Relaxed structures: Hf3Zr3CoSb2

One point defect at a time was put into Hf3Zr3CoSb2: Zr vacancy; Sb vacancy. The perfect cell has 27 atoms. Its lattice was held, and the atoms relaxed.

A neutral Zr vacancy in Hf3Zr3CoSb2 (P-62m), 27-atom cell, relaxed in r2SCAN:
26
Lattice="7.7485 0 3.6085 -3.8743 6.7104 3.6085 -3.8743 -6.7104 3.6085" pbc="T T T"
Zr -1.569 -2.69 1.819
Co 0.038 -0.065 1.82
Zr 3.114 0.014 1.819
Hf -1.84 -0.007 3.533
Hf 0.926 1.59 3.533
Sb -0.029 -4.483 3.609
Sb 3.897 -2.216 3.609
Hf 0.935 -1.62 3.639
Hf -2.953 5.114 3.598
Hf -2.976 -5.145 3.673
Sb -3.893 -2.285 3.67
Hf 5.944 0.004 3.673
Sb 3.925 2.228 3.67
Zr 2.309 -4 5.347
Co -0.025 0.043 5.346
Zr -1.504 -2.667 5.434
Zr -4.657 0.042 5.379
Zr 3.062 -0.031 5.434
Zr 2.292 4.054 5.379
Zr -1.567 2.714 5.484
Sb -3.905 -2.249 7.168
Hf 0.898 -1.555 7.193
Hf -1.826 0.002 7.215
Hf 0.911 1.582 7.215
Sb 3.9 2.257 7.168
Co 0.018 -0.031 9.064

A neutral Zr vacancy in Hf3Zr3CoSb2 (P-62m), 27-atom cell, relaxed in PBEsol:
26
Lattice="7.6909 0 3.5619 -3.8455 6.6605 3.5619 -3.8455 -6.6605 3.5619" pbc="T T T"
Zr -1.556 -2.672 1.79
Co 0.043 -0.075 1.79
Zr 3.093 0.012 1.79
Hf -1.836 -0.005 3.486
Hf 0.922 1.588 3.486
Hf -2.925 5.066 3.527
Hf -2.945 -5.092 3.63
Sb -0.026 -4.445 3.563
Sb -3.863 -2.271 3.632
Sb 3.862 -2.2 3.563
Hf 0.932 -1.615 3.593
Hf 5.882 0.005 3.63
Sb 3.898 2.21 3.632
Zr 2.294 -3.973 5.288
Co -0.017 0.029 5.289
Zr -4.616 0.051 5.308
Zr 2.264 4.023 5.308
Zr -1.488 -2.651 5.373
Zr 3.04 -0.037 5.373
Zr -1.554 2.691 5.401
Sb -3.883 -2.237 7.064
Hf 0.9 -1.56 7.126
Hf -1.829 0.003 7.119
Hf 0.912 1.585 7.119
Sb 3.879 2.245 7.064
Co 0.002 -0.004 8.943

A neutral Sb vacancy in Hf3Zr3CoSb2 (P-62m), 27-atom cell, relaxed in r2SCAN:
{"group": "R3", "cell": {"a": 13.421, "c": 10.825}, "sites": [["Co", "9b", 0.0007, 0.335, 0.1666], ["Hf", "9b", 0.0769, 0.4899, 0.998], ["Hf", "9b", 0.0778, 0.2534, 0.6659], ["Hf", "9b", 0.079, 0.4914, 0.6697], ["Sb", "3a", 0, 0, 0.0083], ["Sb", "3a", 0, 0, 0.6594], ["Sb", "9b", 0.0015, 0.665, 0.3332], ["Zr", "9b", 0.198, 0.1324, 0.8341], ["Zr", "9b", 0.1987, 0.1338, 0.4939], ["Zr", "9b", 0.1993, 0.7328, 0.8383]]}

A neutral Sb vacancy in Hf3Zr3CoSb2 (P-62m), 27-atom cell, relaxed in PBEsol:
{"group": "R3", "cell": {"a": 13.321, "c": 10.686}, "sites": [["Co", "9b", 0.0004, 0.3323, 0.1667], ["Hf", "9b", 0.0781, 0.2529, 0.3329], ["Hf", "9b", 0.0786, 0.4919, 0.665], ["Hf", "9b", 0.0794, 0.4924, 0.3357], ["Sb", "3a", 0, 0, 0.3264], ["Sb", "3a", 0, 0, 0.6742], ["Sb", "9b", 0.0013, 0.665, 0.9999], ["Zr", "9b", 0.1981, 0.1324, 0.5006], ["Zr", "9b", 0.1989, 0.1339, 0.1609], ["Zr", "9b", 0.1996, 0.7326, 0.5049]]}
